Relaxed point defects in MgIr2Si (P4/mmm)

Each is one defect in a periodic cell, named by the atoms that it adds and removes. Nearby atoms may have rearranged, and its site needn't be the most stable one. Unless it was free, the lattice is the bulk crystal's, which may come from another functional.

One interstitial N atom (Ir24Mg12NSi12), relaxed in r2SCAN with the lattice free:
49
Lattice="5.818 0 6.666 -5.818 8.734 0 -23.2721 17.468 0" pbc="T T T"
Ir -10.178 10.183 1.801
Ir -1.439 4.362 1.91
Ir -7.257 7.27 1.91
Ir -7.25 10.183 1.926
Ir -13.1 13.096 1.91
Ir -10.178 13.102 1.853
Ir -18.918 16.004 1.91
Ir -15.996 15.998 1.853
Ir -18.925 18.917 1.926
Ir -4.36 7.269 1.982
Ir -21.814 21.831 1.982
Ir -21.814 18.917 2.091
Si -2.897 5.816 3.329
Si -8.719 8.713 3.254
Si -11.638 11.653 3.254
Si -8.719 11.653 3.254
Si -14.533 14.55 3.329
Si -11.642 14.55 3.329
Si -17.456 17.447 3.254
Si -23.278 23.284 3.329
Si -0.002 2.919 3.405
Si -5.82 8.713 3.405
Si -2.901 8.713 3.405
Si -20.355 20.387 3.405
Ir -15.996 18.917 4.568
Ir -1.464 4.362 4.749
Ir -1.439 7.27 4.749
Ir -7.289 10.183 4.733
Ir -13.075 13.096 4.749
Ir -10.178 13.097 4.677
Ir -15.996 16.003 4.677
Ir -13.1 16.004 4.749
Ir -18.886 18.917 4.733
Ir -4.36 7.264 4.806
Ir -21.814 21.836 4.806
Ir -4.36 10.183 4.858
Mg 2.952 2.921 6.662
Mg 0 5.837 6.662
Mg -2.866 8.711 6.662
Mg 0.011 8.706 6.662
Mg -8.732 11.66 6.662
Mg -5.855 11.655 6.662
Mg -11.636 14.53 6.662
Mg -8.721 14.53 6.662
Mg -14.55 17.44 6.662
Mg -11.673 17.445 6.662
N -15.996 18.917 6.662
Mg -17.443 20.394 6.662
Mg -20.357 23.305 6.662

One Mg vacancy (Ir32Mg15Si16), relaxed in r2SCAN:
63
Lattice="-5.806 -5.806 6.6359 -5.806 5.806 6.6359 -23.224 0 13.2718" pbc="T T T"
Si -2.903 -2.903 3.318
Si -5.806 0 3.318
Si -2.903 2.903 3.318
Ir -4.38 -1.476 4.745
Ir -4.38 1.476 4.745
Mg -5.806 -3.251 6.636
Mg -8.627 -2.985 6.636
Mg -11.612 0 6.636
Mg -8.617 0 6.636
Mg -5.806 0 6.636
Mg -8.627 2.985 6.636
Mg -5.806 3.251 6.636
Ir -13.081 -1.469 8.356
Ir -10.143 -1.469 8.356
Ir -13.081 1.469 8.356
Ir -10.143 1.469 8.356
Ir -10.136 -4.38 8.526
Ir -10.136 4.38 8.526
Si -11.612 -2.915 9.827
Si -14.527 0 9.827
Si -11.612 0 9.762
Si -8.697 0 9.827
Si -11.612 2.915 9.827
Si -14.515 -2.903 9.954
Si -17.418 0 9.954
Si -14.515 2.903 9.954
Ir -13.059 -1.447 11.181
Ir -10.165 -1.447 11.181
Ir -13.059 1.447 11.181
Ir -10.165 1.447 11.181
Ir -13.038 -4.33 11.381
Ir -15.942 -1.426 11.381
Ir -15.942 1.426 11.381
Ir -13.038 4.33 11.381
Mg -20.403 -2.821 13.272
Mg -17.418 -2.811 13.272
Mg -20.669 0 13.272
Mg -17.418 0 13.272
Mg -14.167 0 13.272
Mg -20.403 2.821 13.272
Mg -17.418 2.811 13.272
Ir -21.798 -4.33 15.162
Ir -18.894 -1.426 15.162
Ir -18.894 1.426 15.162
Ir -21.798 4.33 15.162
Ir -24.671 -1.447 15.363
Ir -21.777 -1.447 15.363
Ir -24.671 1.447 15.363
Ir -21.777 1.447 15.363
Si -23.224 -2.915 16.717
Si -26.139 0 16.717
Si -20.309 0 16.717
Si -23.224 2.915 16.717
Si -23.224 0 16.782
Ir -24.7 -4.38 18.017
Ir -24.7 4.38 18.017
Ir -24.693 -1.469 18.188
Ir -21.755 -1.469 18.188
Ir -24.693 1.469 18.188
Ir -21.755 1.469 18.188
Mg -26.219 0 19.908
Ir -30.456 -1.476 21.798
Ir -30.456 1.476 21.798
